Relaxed structures: FrVTe2

Films of FrVTe2 with (001) faces were cut to different thicknesses. Each has the bulk's composition, and bare surfaces. Indices refer to the conventional cell of the ordered crystal (C2/c). The in-plane lattice was held at the bulk's, and all atoms relaxed.

FrVTe2 (C2/c), spin-polarized, relaxed in r2SCAN:
{"group": "C2/c", "cell": {"a": 8.362, "b": 13.918, "c": 6.425, "beta": 113.02}, "sites": [["Fr", "4e", 0, 0.1424, 0.25], ["Te", "8f", 0.1874, 0.3921, 0.0929], ["V", "4e", 0, 0.4964, 0.25]]}

The (001) surface of FrVTe2 (C2/c), 5.6 Å film, spin-polarized, relaxed in r2SCAN:
8
Lattice="8.1139 0.0175 0 -3.8174 7.1598 0 0 0 17.5718" pbc="T T F"
Te 0.443 4.044 6.568
Fr 2.644 0.583 7.028
V 2.396 5.015 7.753
Te 6.618 0.374 8.195
Te 3.912 3.678 9.377
V 4.315 6.197 9.819
Fr -0.229 3.452 10.544
Te -1.846 7.151 11.004

The (001) surface of FrVTe2 (C2/c), 5.6 Å film, spin-polarized, relaxed in PBEsol:
8
Lattice="7.879 0.0015 0 -3.7206 6.9452 0 0 0 17.5718" pbc="T T F"
Te 0.4 3.844 6.611
Fr 2.496 0.48 7.055
V 2.334 4.85 7.752
Te 6.348 0.403 8.266
Te 3.869 3.504 9.306
V 4.162 6.002 9.819
Fr -0.158 3.426 10.517
Te 1.938 0.061 10.961

The (001) surface of FrVTe2 (C2/c), 8.5 Å film, spin-polarized, relaxed in r2SCAN:
12
Lattice="8.1139 0.0175 0 -3.8174 7.1598 0 0 0 20.3917" pbc="T T F"
Te 0.704 3.933 6.24
Fr 2.603 0.383 7.023
V 2.597 4.873 7.54
Te 6.632 0.229 8.134
Te 3.907 3.572 9.388
Fr -0.229 3.563 10.196
V 3.725 6.07 10.196
Te -2.101 7.072 11.003
Te 2.132 6.25 12.258
V -0.049 0.453 12.852
Fr 3.911 2.568 13.369
Te -0.115 2.566 14.152

The (001) surface of FrVTe2 (C2/c), 8.5 Å film, spin-polarized, relaxed in PBEsol:
12
Lattice="7.879 0.0015 0 -3.7206 6.9452 0 0 0 20.3917" pbc="T T F"
Te 0.635 3.777 6.344
Fr 2.495 0.331 7.084
V 2.516 4.721 7.622
Te 6.419 0.265 8.184
Te 3.807 3.383 9.406
Fr -0.214 3.443 10.196
V 3.622 5.865 10.196
Te -1.982 6.873 10.986
Te 2.001 6.044 12.207
V -0.05 0.434 12.77
Fr 3.809 2.526 13.307
Te -0.107 2.537 14.047

The (001) surface of FrVTe2 (C2/c), 11.3 Å film, spin-polarized, relaxed in r2SCAN:
16
Lattice="8.1139 0.0175 0 -3.8174 7.1598 0 0 0 23.2117" pbc="T T F"
Te 0.466 4.058 6.199
Fr 2.379 0.485 6.942
V 2.365 5.011 7.481
Te 6.404 0.355 8.124
Te 3.753 3.642 9.214
Fr -0.346 3.553 10.136
V 3.56 6.115 10.121
Te -2.247 7.043 10.946
Te 2.053 6.169 12.266
Fr 3.969 2.5 13.075
V -3.754 7.097 13.09
Te -0.13 2.41 13.998
Te -2.781 5.698 15.088
V 1.258 1.041 15.73
Fr 1.244 5.567 16.27
Te 3.157 1.994 17.013

The (001) surface of FrVTe2 (C2/c), 11.3 Å film, spin-polarized, relaxed in PBEsol:
16
Lattice="7.879 0.0015 0 -3.7206 6.9452 0 0 0 23.2117" pbc="T T F"
Te 0.418 3.98 6.357
Fr 2.184 0.478 7.046
V 2.267 4.947 7.669
Te 6.055 0.436 8.451
Te 3.686 3.577 9.311
Fr -0.338 3.556 10.201
V 3.432 5.953 10.284
Te -2.152 6.94 10.862
Te 1.938 5.863 12.35
V -3.646 6.85 12.928
Fr 3.845 2.302 13.011
Te -0.179 2.281 13.901
Te -2.548 5.422 14.761
V 1.24 0.911 15.543
Fr 1.323 5.38 16.166
Te 3.089 1.878 16.854
